Relaxed crystal structures

Ni2B (P6222), relaxed in r2SCAN:
{"group": "P6_222", "cell": {"a": 4.109, "c": 10.505}, "sites": [["Ni", "6f", 0.5, 0, 0.1115], ["Ni", "6i", 0.1658, 0.3316, 0], ["B", "3b", 0, 0, 0.5], ["B", "3d", 0.5, 0, 0.5]]}

Co2B (Immm), no spin, relaxed in r2SCAN:
{"group": "Immm", "cell": {"a": 3.232, "b": 3.533, "c": 4.792}, "sites": [["Co", "4i", 0, 0, 0.2574], ["B", "2b", 0, 0.5, 0.5]]}
